Relaxed structures from a DFT study of Cl on O's site in amorphous In-Ga-Zn oxide (In:Ga:Zn = 2:3:1)

They can include metastable forms and reference structures, such as a clean host or a free molecule. Learned potentials proposed many of the starting structures, and made any amorphous part.

A periodic cell (ClGa36In24O101Zn12, charge +1), relaxed in r2SCAN:
174
Lattice="12.9229 0 0 0 12.9229 0 0 0 12.9229" pbc="T T T"
Zn 12.557 3.463 0.03
O 7.5 8.475 0.008
O 3.576 2.413 0.2
Ga 2.857 4.145 0.234
Zn 6.237 4.541 0.444
O 1.128 4.606 0.517
O 1.8 7.764 0.645
Zn 1.215 11.333 0.644
O 8.608 2.695 0.66
Ga 9.508 4.285 0.766
O 8.074 5.553 0.782
Zn 10.412 11.516 0.898
O 6.291 1.156 1.03
Ga 12.194 8.806 1.056
O 5.709 10.994 1.138
O 1.103 0.275 1.216
O 11.609 2.17 1.223
Ga 2.954 9.101 1.187
O 10.492 9.565 1.228
Ga 7.052 12.323 1.249
O 3.77 12.704 1.194
O 4.593 8.401 1.255
Ga 2.678 1.209 1.4
Zn 4.819 6.594 1.55
O 3.615 5.142 1.631
O 8.851 12.774 1.577
In 6.475 9.143 1.787
Ga 7.301 2.41 1.898
In 1.128 6.185 1.898
O 12.167 7.178 1.884
O 0.185 10.193 1.893
Ga 12.499 0.785 2.02
O 6.107 3.793 2.16
O 9.829 4.429 2.624
O 2.919 10.293 2.599
O 11.369 12.317 2.572
O 2.541 2.545 2.656
Zn 7.922 6.02 2.732
O 6.405 7.208 2.739
O 8.175 10.003 2.662
Zn 11.357 3.079 2.893
O 12.763 4.552 2.915
Ga 9.687 9.047 2.859
In 4.513 11.595 2.941
In 4.166 3.761 3.186
O 6.547 12.41 3.176
In 11.166 6.024 3.287
O 9.417 7.237 3.373
In 9.581 0.286 3.476
O 0.164 1.766 3.53
O 7.932 1.935 3.578
O 1.896 7.196 3.621
Ga 12.372 10.746 3.552
Ga 1.092 3.406 3.72
O 5.74 9.883 3.939
Zn 2.411 9.298 4.099
O 10.859 9.782 4.11
O 4.209 0.369 4.229
Zn 7.404 10.9 4.219
O 10.53 1.954 4.402
O 2.494 4.414 4.422
O 4.762 5.855 4.421
In 6.189 1.057 4.495
O 7.551 5.2 4.628
In 5.591 7.915 4.598
O 5.406 3.023 4.744
In 8.943 3.401 4.71
Ga 2.969 6.236 4.777
O 0.613 9.666 4.77
O 12.669 12.083 4.829
O 12.161 6.363 5.039
O 8.69 12.173 5.033
O 10.11 5.002 5.325
O 3.662 8.256 5.314
In 12.464 1.216 5.442
Ga 5.916 4.67 5.368
O 0.104 3.446 5.57
In 8.778 6.653 5.632
O 8.699 8.742 5.594
In 0.535 7.745 5.712
O 2.843 10.903 5.722
Ga 1.094 11.421 5.929
In 3.405 0.889 6
Ga 11.807 4.863 6.164
In 10.608 9.525 6.206
O 1.409 0.456 6.397
O 2.1 6.2 6.404
O 6.288 0.56 6.521
O 6.488 7.659 6.588
O 8.049 3.125 6.657
O 3.281 2.808 6.811
Ga 3.377 9.438 6.757
In 1.642 4.12 6.891
Ga 8.638 12.127 6.869
O 7.128 10.932 6.971
O 5.422 5.027 7.071
O 12.027 8.397 7.125
Ga 7.596 9.131 7.107
O 1.758 8.63 7.348
O 11.67 0.898 7.362
O 10.169 11.197 7.379
O 10.912 3.667 7.451
O 12.838 5.546 7.546
O 0.171 10.974 7.496
Ga 5.523 11.883 7.641
Ga 7.153 1.751 7.668
O 8.785 5.965 7.657
O 3.872 0.007 7.846
Ga 9.168 4.145 7.775
O 4.617 10.218 7.902
O 8.664 0.687 8.011
Ga 5.493 6.623 7.971
Ga 2.309 6.817 8.224
O 3.981 7.633 8.23
O 9.119 8.922 8.174
Zn 1.857 1.034 8.338
Ga 12.039 12.248 8.291
Ga 11.922 2.458 8.395
O 0.804 2.712 8.405
In 4.353 3.642 8.441
Ga 0.285 9.286 8.401
O 2.582 4.919 8.722
O 6.23 2.763 8.866
O 6.058 12.821 9.157
Ga 12.504 6.003 9.279
Ga 9.831 10.443 9.293
In 9.079 7.173 9.394
O 0.604 12.855 9.427
O 0.955 7.256 9.536
Cl 6.601 8.187 9.473
O 11.741 9.73 9.524
Ga 9.649 0.75 9.637
O 3.29 2.088 9.627
O 9.033 3.768 9.566
O 5.379 5.425 9.617
Ga 4.304 0.493 9.738
O 10.765 12.19 9.66
In 4.103 9.426 9.807
O 1.78 9.769 9.83
O 8.175 11.189 9.851
O 11.089 1.934 9.988
O 11.047 6.888 9.99
O 12.546 4.452 10.214
In 1.594 3.537 10.292
In 7.103 4.134 10.252
Ga 1.541 11.521 10.414
O 3.298 12.025 10.52
Zn 10.683 3.896 10.671
Ga 7.134 12.653 10.697
O 9.495 9.021 10.809
O 8.383 1.112 10.89
O 8.083 6.004 10.863
Ga 11.28 8.544 10.854
O 3.55 7.701 10.95
Ga 4.357 6.059 11.071
O 5.467 10.29 11.111
O 5.318 0.447 11.448
In 12.406 0.575 11.37
O 3.13 4.72 11.434
In 1.608 8.298 11.489
In 7.586 9.947 11.477
O 0.646 2.285 11.713
O 0.441 11.701 11.832
O 6.108 3.361 11.892
O 12.522 8.556 12.158
Ga 7.447 6.769 12.38
In 4.366 11.533 12.407
O 7.559 11.856 12.374
O 10.835 4.382 12.505
O 5.617 6.183 12.508
O 10.803 12.878 12.517
Ga 5.269 1.87 12.561
O 2.64 10.2 12.644
Zn 9.258 1.032 12.759

A periodic cell (ClGa36In24O101Zn12, charge +1), relaxed in HSE06:
174
Lattice="12.9229 0 0 0 12.9229 0 0 0 12.9229" pbc="T T T"
Zn 12.569 3.486 0.039
O 3.587 2.419 0.197
Ga 2.865 4.15 0.235
Zn 6.265 4.526 0.428
O 1.145 4.625 0.537
O 1.799 7.785 0.631
O 8.621 2.698 0.688
Zn 1.228 11.349 0.658
Ga 9.511 4.291 0.775
O 8.077 5.559 0.778
Zn 10.432 11.545 0.903
O 6.311 1.157 1.01
Ga 12.196 8.817 1.047
O 5.711 10.998 1.141
O 1.118 0.29 1.239
O 11.653 2.185 1.245
Ga 2.962 9.114 1.179
O 10.501 9.582 1.228
Ga 7.052 12.325 1.243
O 3.784 12.712 1.195
O 4.591 8.403 1.253
Ga 2.695 1.217 1.399
Zn 4.83 6.598 1.54
O 3.64 5.134 1.621
O 8.849 12.773 1.586
In 6.464 9.144 1.78
Ga 7.303 2.401 1.907
In 1.131 6.21 1.891
O 12.176 7.189 1.879
O 0.176 10.205 1.892
Ga 12.522 0.801 2.051
O 6.099 3.773 2.14
O 9.853 4.452 2.622
O 2.934 10.29 2.602
O 11.374 12.345 2.583
O 2.559 2.548 2.656
Zn 7.936 6.055 2.732
O 6.403 7.221 2.747
O 8.164 9.979 2.657
Ga 9.691 9.054 2.847
Zn 11.368 3.097 2.904
O 12.777 4.566 2.931
In 4.516 11.603 2.931
In 4.173 3.767 3.175
O 6.532 12.431 3.168
In 11.183 6.038 3.28
O 9.442 7.246 3.359
In 9.58 0.293 3.477
O 0.188 1.777 3.559
O 7.926 1.941 3.591
O 1.898 7.187 3.612
Ga 12.373 10.746 3.555
Ga 1.107 3.419 3.719
O 5.731 9.883 3.928
Zn 2.417 9.328 4.123
O 10.845 9.807 4.104
Zn 7.393 10.914 4.186
O 4.22 0.345 4.264
O 10.532 1.953 4.391
O 2.511 4.413 4.414
O 4.76 5.871 4.427
In 6.184 1.061 4.507
O 7.56 5.201 4.634
In 5.578 7.929 4.597
O 5.413 3.034 4.727
In 8.95 3.395 4.717
Ga 2.963 6.236 4.774
O 0.597 9.65 4.766
O 12.7 12.088 4.816
O 12.14 6.371 5.046
O 8.686 12.172 5.018
O 10.112 4.986 5.338
O 3.655 8.251 5.322
In 12.48 1.212 5.447
Ga 5.912 4.683 5.356
O 0.111 3.455 5.584
In 8.794 6.625 5.644
O 8.71 8.694 5.616
In 0.52 7.745 5.711
O 2.818 10.858 5.746
Ga 1.09 11.416 5.939
In 3.394 0.89 6.005
Ga 11.814 4.865 6.169
In 10.59 9.532 6.181
O 1.415 0.447 6.412
O 2.082 6.196 6.395
O 6.342 0.553 6.514
O 6.457 7.67 6.583
O 8.082 3.122 6.66
O 3.27 2.805 6.803
Ga 3.363 9.401 6.786
In 1.639 4.119 6.896
Ga 8.601 12.124 6.854
O 7.105 10.911 6.964
O 5.424 5.024 7.064
O 12.009 8.422 7.098
Ga 7.588 9.113 7.106
O 11.691 0.901 7.358
O 1.726 8.613 7.363
O 10.109 11.165 7.359
O 10.923 3.679 7.471
O 0.156 10.985 7.499
O 12.836 5.558 7.552
Ga 7.176 1.758 7.658
O 8.793 5.963 7.663
Ga 5.52 11.86 7.654
O 3.906 0.008 7.822
Ga 9.179 4.148 7.783
O 4.584 10.21 7.932
O 8.665 0.673 8.012
Ga 5.468 6.623 7.957
Ga 2.283 6.804 8.223
O 3.952 7.622 8.217
O 9.08 8.904 8.197
Ga 12.063 12.269 8.315
Zn 1.857 1.043 8.352
Ga 11.924 2.459 8.398
O 0.803 2.718 8.411
In 4.352 3.631 8.419
Ga 0.255 9.298 8.384
O 2.583 4.904 8.71
O 6.231 2.769 8.839
O 6.052 12.796 9.167
Ga 12.494 5.997 9.287
Ga 9.814 10.428 9.268
In 9.068 7.168 9.401
O 0.612 12.854 9.444
Cl 6.57 8.168 9.469
O 11.725 9.711 9.517
Ga 9.653 0.726 9.633
O 3.298 2.077 9.604
O 9.017 3.773 9.569
O 5.362 5.416 9.607
O 0.96 7.223 9.56
O 10.756 12.165 9.629
Ga 4.309 0.483 9.733
In 4.098 9.42 9.829
O 1.771 9.764 9.851
O 8.173 11.174 9.862
O 11.09 1.915 9.978
O 11.035 6.884 9.986
In 7.085 4.14 10.23
O 12.541 4.444 10.208
In 1.592 3.547 10.284
Ga 1.548 11.516 10.435
O 3.299 12.028 10.519
Zn 10.676 3.882 10.672
Ga 7.136 12.639 10.697
O 9.485 9.006 10.812
O 8.392 1.084 10.885
O 8.059 6.008 10.851
O 3.541 7.694 10.947
Ga 11.267 8.536 10.852
Ga 4.351 6.053 11.064
O 5.46 10.281 11.121
O 5.314 0.446 11.446
In 12.427 0.599 11.395
O 3.119 4.718 11.431
In 1.596 8.281 11.477
In 7.58 9.939 11.474
O 0.652 2.306 11.705
O 0.454 11.733 11.846
O 6.13 3.348 11.876
O 12.515 8.557 12.15
Ga 7.436 6.767 12.373
In 4.376 11.539 12.406
O 7.549 11.842 12.372
O 10.827 4.368 12.506
O 5.615 6.168 12.501
O 10.813 12.905 12.509
Ga 5.277 1.871 12.553
O 2.655 10.228 12.654
Zn 9.25 1.036 12.753
O 7.479 8.471 12.92

A periodic cell (Ga36In24O102Zn12), relaxed in r2SCAN:
174
Lattice="12.9229 0 0 0 12.9229 0 0 0 12.9229" pbc="T T T"
Zn 12.547 3.464 0.047
O 7.427 8.424 0.109
O 3.567 2.371 0.195
Ga 2.842 4.096 0.247
Zn 6.213 4.508 0.453
O 1.118 4.617 0.479
O 1.77 7.766 0.553
O 8.62 2.699 0.682
Zn 1.236 11.343 0.685
Ga 9.502 4.296 0.796
O 8.061 5.538 0.808
Zn 10.415 11.563 0.907
Ga 12.156 8.824 1.002
O 6.303 1.135 1.05
O 5.701 10.986 1.098
O 11.649 2.169 1.248
O 4.546 8.401 1.219
Ga 2.908 9.09 1.155
O 10.464 9.61 1.209
O 3.769 12.672 1.153
O 1.126 0.254 1.342
Ga 7.06 12.303 1.277
Ga 2.702 1.185 1.426
Zn 4.766 6.593 1.52
O 3.618 5.097 1.621
O 8.851 12.803 1.604
In 1.082 6.203 1.826
In 6.413 9.135 1.816
Ga 7.306 2.395 1.914
O 12.132 7.202 1.865
O 0.161 10.176 1.908
Ga 12.511 0.789 2.087
O 6.096 3.763 2.169
O 2.529 2.575 2.635
O 9.854 4.436 2.643
O 8.135 10.014 2.65
O 2.867 10.272 2.59
O 11.358 12.329 2.59
Zn 7.871 6.068 2.726
O 6.319 7.199 2.75
Ga 9.66 9.078 2.836
Zn 11.367 3.103 2.901
O 12.764 4.578 2.897
In 4.485 11.581 2.897
In 4.164 3.765 3.21
O 6.522 12.398 3.179
In 11.141 6.08 3.311
O 9.374 7.275 3.347
In 9.567 0.304 3.505
O 2.025 7.173 3.454
O 0.164 1.785 3.591
O 7.933 1.946 3.603
Ga 12.34 10.753 3.566
Ga 1.077 3.428 3.715
O 5.678 9.893 3.898
Zn 2.287 9.162 3.996
O 10.84 9.773 4.109
O 4.195 0.352 4.211
Zn 7.369 10.867 4.231
O 10.526 1.985 4.416
O 4.716 5.835 4.445
In 6.172 1.056 4.504
O 2.472 4.392 4.483
O 7.543 5.181 4.577
In 5.481 7.935 4.588
In 8.966 3.466 4.691
O 5.403 3.024 4.76
Ga 2.921 6.239 4.756
O 0.609 9.665 4.848
O 12.629 12.111 4.835
O 12.272 6.406 4.979
O 8.694 12.107 4.996
O 10.114 5.125 5.302
O 3.561 8.343 5.321
Ga 5.92 4.682 5.366
In 12.429 1.29 5.511
O 0.082 3.514 5.58
In 8.642 6.706 5.637
O 8.642 8.783 5.68
In 0.48 7.753 5.949
O 2.799 11.064 5.888
In 3.318 0.67 5.994
Ga 1.001 11.408 5.953
Ga 11.815 4.952 6.149
In 10.497 9.594 6.217
O 2.134 6.231 6.415
O 6.523 7.531 6.373
O 1.325 0.467 6.479
O 6.555 0.5 6.484
O 8.098 3.186 6.643
O 3.258 2.665 6.815
In 1.715 4.116 6.814
Ga 3.288 9.503 6.792
Ga 8.475 12.19 6.824
O 7.082 10.857 7.01
O 5.52 4.969 7.102
O 11.951 8.535 7.209
Ga 7.496 9.021 7.301
O 10.053 11.298 7.321
O 11.682 1.133 7.452
O 10.919 3.826 7.471
O 12.839 5.746 7.483
O 1.727 8.656 7.486
O 0.049 11.077 7.531
Ga 7.231 1.808 7.627
O 8.675 6.007 7.667
Ga 5.548 11.771 7.706
Ga 9.161 4.233 7.787
O 4.03 12.91 7.821
O 4.624 10.126 7.92
O 8.686 0.721 8.032
Ga 5.701 6.597 7.979
O 4.08 7.499 8.187
Ga 2.367 6.799 8.281
O 9.128 8.99 8.251
Ga 12.151 12.507 8.327
Zn 1.92 1.159 8.358
O 0.86 2.803 8.383
In 4.381 3.591 8.385
Ga 11.961 2.744 8.549
Ga 0.147 9.452 8.491
O 2.63 4.876 8.682
O 6.229 2.68 8.86
O 6.69 7.999 8.893
Ga 9.882 10.603 9.129
Ga 12.451 6.04 9.237
O 6.105 12.684 9.215
In 8.864 7.236 9.427
O 0.691 0.037 9.473
Ga 9.68 0.85 9.62
O 3.346 2.05 9.622
O 8.991 3.745 9.552
O 5.395 5.36 9.641
O 11.51 9.743 9.616
O 10.831 12.313 9.615
Ga 4.367 0.451 9.743
O 1.043 7.069 9.654
In 4.827 8.954 9.674
O 10.957 6.845 9.919
O 1.399 9.818 9.884
O 12.408 4.358 9.978
O 8.315 11.14 9.963
O 11.087 2.017 10.06
In 1.619 3.593 10.267
In 7.059 4.074 10.265
Ga 1.56 11.555 10.461
O 3.321 12.026 10.533
Zn 10.574 3.988 10.708
Ga 7.209 12.594 10.724
O 8.397 1.103 10.897
O 7.973 5.954 10.87
O 3.633 7.674 10.898
Ga 11.13 8.455 10.883
Ga 4.365 5.994 11.075
O 9.31 8.586 11.085
O 5.668 10.161 11.095
In 12.402 0.643 11.384
O 3.116 4.685 11.444
In 1.627 8.331 11.401
O 5.367 0.381 11.469
In 7.748 9.9 11.597
O 0.658 2.365 11.692
O 6.093 3.302 11.919
O 0.494 11.835 11.897
O 12.46 8.533 12.118
In 4.404 11.426 12.321
Ga 7.442 6.753 12.402
O 7.633 11.837 12.422
O 10.835 4.414 12.533
O 5.596 6.147 12.533
O 10.806 12.91 12.523
Ga 5.261 1.804 12.58
O 2.631 10.202 12.614
Zn 9.241 1.031 12.759

A periodic cell (Ga36In24O102Zn12), relaxed in HSE06:
174
Lattice="12.9229 0 0 0 12.9229 0 0 0 12.9229" pbc="T T T"
Zn 12.56 3.488 0.058
O 7.399 8.417 0.106
O 3.577 2.366 0.192
Ga 2.848 4.088 0.243
Zn 6.24 4.493 0.437
O 1.137 4.633 0.493
O 1.752 7.791 0.539
O 8.636 2.711 0.703
Zn 1.252 11.362 0.693
Ga 9.508 4.311 0.803
O 8.068 5.548 0.806
Zn 10.437 11.597 0.908
O 6.322 1.139 1.037
Ga 12.166 8.835 0.998
Ga 2.913 9.097 1.144
O 5.698 10.987 1.102
O 4.541 8.397 1.2
O 10.481 9.632 1.199
O 3.775 12.668 1.166
O 11.693 2.186 1.268
Ga 7.06 12.306 1.276
O 1.141 0.269 1.362
Ga 2.721 1.187 1.428
Zn 4.768 6.594 1.51
O 3.648 5.077 1.603
O 8.854 12.809 1.61
In 1.08 6.223 1.814
In 6.394 9.13 1.807
Ga 7.317 2.391 1.92
O 12.14 7.212 1.86
O 0.161 10.19 1.909
Ga 12.533 0.805 2.113
O 6.097 3.747 2.151
O 2.553 2.579 2.631
O 9.88 4.458 2.64
O 8.122 9.991 2.625
O 2.883 10.247 2.602
O 11.365 12.357 2.599
Zn 7.878 6.111 2.725
O 6.304 7.21 2.762
Ga 9.662 9.088 2.805
Zn 11.38 3.12 2.909
O 12.785 4.582 2.898
In 4.488 11.573 2.891
In 4.177 3.773 3.197
O 6.517 12.417 3.17
In 11.151 6.097 3.304
O 9.397 7.291 3.321
O 2.072 7.152 3.413
In 9.563 0.312 3.51
O 0.193 1.792 3.618
O 7.941 1.962 3.61
Ga 12.339 10.76 3.561
Ga 1.099 3.435 3.698
O 5.671 9.889 3.886
Zn 2.259 9.13 3.992
O 10.828 9.795 4.084
O 4.218 0.309 4.248
Zn 7.366 10.874 4.187
O 10.533 1.99 4.403
In 6.169 1.071 4.498
O 2.493 4.377 4.488
O 4.707 5.848 4.457
O 7.555 5.195 4.582
In 5.462 7.946 4.591
O 5.416 3.04 4.735
In 8.987 3.482 4.688
Ga 2.907 6.24 4.764
O 12.641 12.11 4.832
O 12.314 6.397 4.941
O 0.597 9.652 4.858
O 8.721 12.066 4.971
O 10.132 5.143 5.299
O 3.542 8.328 5.337
Ga 5.922 4.698 5.352
In 12.45 1.289 5.513
O 0.102 3.531 5.599
In 8.65 6.694 5.657
O 8.64 8.752 5.699
O 2.771 11.04 5.949
In 3.315 0.577 6.011
In 0.407 7.745 6.01
Ga 0.977 11.376 5.96
Ga 11.842 4.972 6.145
In 10.447 9.663 6.164
O 6.707 0.549 6.429
O 2.102 6.191 6.414
O 6.496 7.536 6.368
O 1.329 0.458 6.49
O 8.154 3.227 6.639
O 3.286 2.601 6.815
In 1.781 4.057 6.767
Ga 3.241 9.457 6.823
Ga 8.391 12.233 6.791
O 7.025 10.841 7.01
O 5.52 4.955 7.093
O 11.886 8.631 7.18
Ga 7.476 9.004 7.299
O 9.949 11.297 7.306
O 11.705 1.15 7.44
O 10.947 3.857 7.473
O 12.754 5.897 7.472
O 1.671 8.628 7.509
O 0.03 11.106 7.545
Ga 7.295 1.854 7.606
O 8.696 6.027 7.674
Ga 9.196 4.264 7.796
Ga 5.515 11.653 7.802
O 4.101 12.876 7.804
O 8.701 0.736 8.049
Ga 5.665 6.586 7.963
O 4.556 10.06 7.986
O 4.038 7.458 8.2
Ga 2.334 6.75 8.277
O 9.064 8.992 8.288
Ga 12.173 12.548 8.347
Zn 1.924 1.18 8.359
O 0.867 2.82 8.371
In 4.396 3.558 8.374
Ga 11.969 2.757 8.539
Ga 0.088 9.488 8.495
O 2.631 4.832 8.651
O 6.255 2.687 8.831
O 6.647 7.967 8.888
Ga 9.851 10.612 9.101
Ga 12.424 6.062 9.246
O 6.105 12.634 9.245
In 8.85 7.242 9.439
O 0.706 0.049 9.488
Ga 9.691 0.843 9.623
O 3.372 2.022 9.6
O 8.991 3.766 9.552
O 5.376 5.329 9.636
O 11.461 9.739 9.62
O 10.83 12.308 9.585
Ga 4.378 0.43 9.747
O 1.061 7.006 9.691
In 4.821 8.89 9.711
O 12.403 4.367 9.945
O 10.939 6.857 9.942
O 1.341 9.815 9.902
O 11.1 2.014 10.043
O 8.324 11.138 9.998
In 1.606 3.619 10.245
In 7.055 4.079 10.248
Ga 1.564 11.551 10.472
O 3.326 12.008 10.526
Zn 10.582 3.979 10.707
Ga 7.229 12.586 10.736
O 8.416 1.088 10.908
O 7.946 5.959 10.859
O 3.621 7.646 10.918
Ga 11.095 8.466 10.901
Ga 4.36 5.965 11.074
O 9.28 8.562 11.117
O 5.658 10.127 11.102
In 12.429 0.672 11.398
O 3.103 4.665 11.435
In 1.606 8.31 11.388
O 5.36 0.375 11.477
In 7.734 9.893 11.605
O 0.657 2.402 11.671
O 6.116 3.288 11.902
O 0.517 11.874 11.906
O 12.444 8.538 12.114
In 4.416 11.418 12.317
Ga 7.435 6.751 12.397
O 7.62 11.821 12.431
O 10.83 0.022 12.518
O 10.833 4.407 12.532
O 5.596 6.126 12.525
Ga 5.272 1.803 12.575
O 2.642 10.223 12.62
Zn 9.25 1.046 12.764

A periodic cell (ClGa36In24O101Zn12, charge -1), relaxed in r2SCAN:
174
Lattice="12.9229 0 0 0 12.9229 0 0 0 12.9229" pbc="T T T"
O 7.101 8.4 0.006
O 3.572 2.326 0.089
Zn 12.61 3.531 0.093
Ga 2.863 4.057 0.217
O 1.193 4.729 0.422
Zn 5.876 4.802 0.508
O 8.687 2.774 0.556
O 1.553 7.883 0.634
Ga 9.513 4.408 0.729
Zn 1.209 11.344 0.682
O 8.137 5.697 0.786
Zn 10.525 11.617 0.906
Ga 12.221 8.797 0.991
O 1.103 0.321 1.145
O 6.346 1.205 1.06
O 10.523 9.651 1.098
O 5.697 11.028 1.13
O 11.745 2.179 1.249
O 4.434 8.324 1.156
O 3.748 12.713 1.226
Ga 2.68 1.232 1.345
Ga 2.745 9.107 1.327
Ga 7.111 12.327 1.285
O 3.99 5.009 1.364
O 8.914 12.851 1.549
Ga 7.38 2.534 1.807
In 1.027 6.197 1.886
O 12.118 7.208 1.919
In 6.367 9.192 1.904
O 0.17 10.181 1.906
Ga 12.579 0.793 2.117
O 6.288 3.947 2.163
Zn 4.423 6.71 2.301
O 2.561 2.714 2.441
O 8.15 10.114 2.517
O 9.885 4.471 2.576
O 11.411 12.375 2.623
Zn 7.81 6.139 2.741
Ga 9.674 9.144 2.697
O 2.865 10.292 2.705
Zn 11.368 3.158 2.843
O 12.829 4.507 2.827
O 6.282 7.344 2.923
In 4.499 11.649 2.918
O 2.553 6.953 3.134
O 9.357 7.357 3.098
In 4.261 3.745 3.163
O 6.604 12.402 3.153
In 9.64 0.385 3.435
In 11.052 6.142 3.356
O 8.033 2.016 3.479
O 0.416 1.661 3.593
Ga 1.143 3.402 3.674
Ga 12.466 10.518 3.693
O 5.54 9.981 3.783
O 10.77 9.779 4.087
O 4.274 0.367 4.233
Zn 7.428 10.891 4.226
O 4.789 5.664 4.252
Zn 2.569 9.404 4.349
O 10.664 2.019 4.353
In 6.347 1.035 4.467
O 2.541 4.329 4.475
In 9.013 3.474 4.64
O 7.647 5.261 4.637
O 5.53 2.978 4.659
O 0.654 9.29 4.659
Ga 3.085 6.245 4.787
O 12.472 6.236 4.836
In 5.849 8.213 4.84
O 12.902 11.942 4.836
O 8.543 12.528 5.006
O 10.232 5.045 5.23
Ga 6.012 4.648 5.29
O 3.775 8.107 5.328
In 12.589 1.178 5.449
O 7.708 9.338 5.397
O 0.17 3.415 5.555
In 8.82 6.712 5.843
In 0.398 7.668 5.987
O 2.828 10.611 5.987
In 3.658 0.781 6.107
Ga 11.898 4.837 6.065
In 10.171 9.131 6.128
Ga 1.222 11.455 6.122
O 2.117 6.17 6.345
O 1.571 0.408 6.448
O 6.066 0.716 6.53
O 8.09 3.113 6.572
In 1.821 4.06 6.72
O 6.574 7.47 6.738
O 3.398 2.698 6.786
Ga 8.793 12.226 6.783
O 5.366 4.92 6.956
Ga 3.523 9.097 7.012
O 10.14 11.034 7.134
O 11.898 8.532 7.219
Ga 7.141 9.362 7.223
O 7.314 11.252 7.259
O 11.788 1.026 7.358
O 10.957 3.704 7.396
O 12.781 5.757 7.425
O 5.202 9.945 7.356
O 1.686 8.527 7.532
Ga 7.18 1.767 7.578
O 0.184 11.069 7.62
Ga 5.586 11.791 7.692
Ga 9.199 4.027 7.792
O 8.648 5.769 7.77
Ga 5.493 6.485 7.937
O 3.89 12.646 7.922
O 8.715 0.773 7.955
O 3.96 7.487 8.106
O 8.802 8.94 8.157
O 0.92 2.72 8.303
Ga 2.267 6.743 8.265
Zn 1.927 1.025 8.359
In 4.433 3.538 8.393
Ga 12.149 12.443 8.353
Ga 12.018 2.657 8.479
Ga 0.073 9.398 8.478
O 2.624 4.842 8.64
O 6.295 2.672 8.882
Ga 9.775 10.544 8.986
Ga 12.397 5.975 9.19
In 8.899 7.13 9.341
O 6.05 12.686 9.262
O 10.676 12.249 9.418
O 0.654 0.006 9.529
O 9.068 3.473 9.545
O 5.385 5.25 9.504
Ga 9.671 0.885 9.594
O 3.351 1.986 9.553
O 11.327 9.659 9.599
O 0.989 6.933 9.694
Cl 6.436 8.065 9.653
Ga 4.322 0.384 9.787
O 12.394 4.269 9.873
O 10.932 6.817 9.878
O 1.255 9.737 9.936
O 11.193 1.899 10.012
O 8.303 11.087 9.998
In 1.62 3.534 10.185
In 7.16 3.968 10.317
Ga 1.505 11.47 10.481
Zn 10.624 3.86 10.709
O 3.204 12.101 10.672
Ga 7.196 12.593 10.729
O 8.178 5.754 10.834
O 8.388 1.095 10.876
Ga 4.316 5.799 10.915
Ga 11.014 8.4 10.906
O 3.436 7.421 11.062
O 9.181 8.35 11.222
O 3.142 4.489 11.356
In 1.491 8.214 11.402
O 5.583 10.215 11.364
O 5.367 0.427 11.5
In 12.507 0.673 11.482
In 7.759 9.931 11.628
O 0.703 2.415 11.714
O 0.409 11.726 11.902
O 6.064 3.451 11.993
In 4.962 8.406 12.04
O 12.369 8.43 12.094
O 5.683 6.288 12.171
Ga 7.663 6.759 12.264
In 4.344 11.573 12.416
O 7.658 11.872 12.428
O 10.829 0.01 12.458
O 10.897 4.431 12.494
Ga 5.323 1.881 12.575
Zn 9.273 1.053 12.736
O 2.685 10.173 12.707
